Relaxed surfaces of Cu2CdSnS4 (I-42m)

Miller indices refer to the conventional cell with roughly a = 5.6 Å, c = 11.0 Å. A slab's termination, or an adsorbate's site, needn't be the most stable one. Unless it was free, the lattice is the bulk crystal's, which may come from another functional.

A (001) slab (3 Cd, 6 Cu, 12 S and 3 Sn atoms), relaxed in r2SCAN+rVV10 with the first 12 atoms held:
24
Lattice="5.5593 0 0 0 5.5593 0 0 0 29.4279" pbc="T T F"
S 4.215 1.345 11.413
S 1.345 4.215 11.413
Cu 2.78 0 12.603
Cu 0 2.78 12.603
S 1.435 1.435 13.793
S 4.124 4.124 13.793
Cd 0 0 15.309
Sn 2.78 2.78 15.309
S 4.124 1.435 16.825
S 1.435 4.124 16.825
Cu 2.78 0 18.015
Cu 0 2.78 18.015
Cu 2.78 0 7.493
Cu 0 2.78 7.493
S 1.538 1.538 8.1
S 4.022 4.022 8.1
Sn 0 0 9.749
Cd 2.78 2.78 9.998
S 1.339 1.339 19.156
S 4.22 4.22 19.156
Sn 0 0 20.769
Cd 2.78 2.78 20.773
S 4.224 1.335 22.168
S 1.335 4.224 22.168
